Relaxed crystal structures

Mg2V3O8 (P63mc), relaxed in r2SCAN+U:
{"group": "P6_3mc", "cell": {"a": 5.808, "c": 9.378}, "sites": [["Mg", "2b", "1/3", "2/3", 0], ["Mg", "2b", "1/3", "2/3", 0.4034], ["V", "6c", 0.1617, 0.8383, 0.6792], ["O", "2a", 0, 0, 0.067], ["O", "2b", "1/3", "2/3", 0.7903], ["O", "6c", 0.1641, 0.8359, 0.2765], ["O", "6c", 0.4823, 0.5177, 0.5597]]}

Mg3V5O8 (P42/mmc), relaxed in r2SCAN+U:
{"group": "P4_2/mmc", "cell": {"a": 4.295, "c": 17.094}, "sites": [["V", "2c", 0, 0.5, 0], ["V", "4g", 0, 0, 0.1245], ["V", "4i", 0, 0.5, 0.2542], ["Mg", "2d", 0, 0.5, 0.5], ["Mg", "4h", 0.5, 0.5, 0.1245], ["O", "2a", 0, 0, 0], ["O", "2b", 0.5, 0.5, 0], ["O", "2e", 0, 0, 0.25], ["O", "2f", 0.5, 0.5, 0.25], ["O", "4i", 0, 0.5, 0.1273], ["O", "4i", 0, 0.5, 0.3799]]}

MgV4O5 (I4/m), relaxed in r2SCAN+U:
{"group": "I4/m", "cell": {"a": 6.793, "c": 4.308}, "sites": [["Mg", "2a", 0, 0, 0], ["V", "8h", 0.1991, 0.406, 0], ["O", "2b", 0, 0, 0.5], ["O", "8h", 0.2899, 0.1004, 0]]}

MgV4O5 (I4/m), relaxed in HSE06:
{"group": "I4/m", "cell": {"a": 6.766, "c": 4.29}, "sites": [["Mg", "2a", 0, 0, 0], ["V", "8h", 0.199, 0.4062, 0], ["O", "2b", 0, 0, 0.5], ["O", "8h", 0.2904, 0.1006, 0]]}

V4O5 (I4/m), relaxed in r2SCAN+U:
{"group": "I4/m", "cell": {"a": 6.576, "c": 4.219}, "sites": [["V", "8h", 0.2138, 0.3951, 0], ["O", "2b", 0, 0, 0.5], ["O", "8h", 0.3164, 0.0986, 0]]}

Mg2V5O8 (P42/mmc), relaxed in r2SCAN+U:
{"group": "P4_2/mmc", "cell": {"a": 4.181, "c": 17.113}, "sites": [["V", "2c", 0, 0.5, 0], ["V", "4g", 0, 0, 0.1161], ["V", "4i", 0, 0.5, 0.2477], ["Mg", "4h", 0.5, 0.5, 0.1171], ["O", "2a", 0, 0, 0], ["O", "2b", 0.5, 0.5, 0], ["O", "2e", 0, 0, 0.25], ["O", "2f", 0.5, 0.5, 0.25], ["O", "4i", 0, 0.5, 0.1219], ["O", "4i", 0, 0.5, 0.3678]]}

MgVO2 (Fd-3m), relaxed in r2SCAN+U:
{"group": "Fd-3m", "origin": 2, "cell": {"a": 8.526}, "sites": [["Mg", "16c", 0, 0, 0], ["V", "16d", 0.5, 0.5, 0.5], ["O", "32e", 0.2459, 0.2459, 0.2459]]}

MgV4O5 (C2/m), relaxed in r2SCAN+U:
{"group": "C2/m", "cell": {"a": 21.541, "b": 3.114, "c": 2.974, "beta": 96.48}, "sites": [["Mg", "2a", 0, 0, 0], ["V", "4i", 0.1992, 0, 0.2389], ["V", "4i", 0.3997, 0, 0.4193], ["O", "2d", 0, 0.5, 0.5], ["O", "4i", 0.0979, 0, 0.082], ["O", "4i", 0.2996, 0, 0.262]]}

MgV4O5 (C2/m), relaxed in r2SCAN+U:
{"group": "C2/m", "cell": {"a": 9.423, "b": 4.222, "c": 5.962, "beta": 110.16}, "sites": [["Mg", "2c", 0, 0, 0.5], ["V", "4i", 0.3182, 0, 0.1629], ["V", "4i", 0.3472, 0, 0.6877], ["O", "2d", 0, 0.5, 0.5], ["O", "4i", 0.1732, 0, 0.8197], ["O", "4i", 0.1742, 0, 0.3586]]}
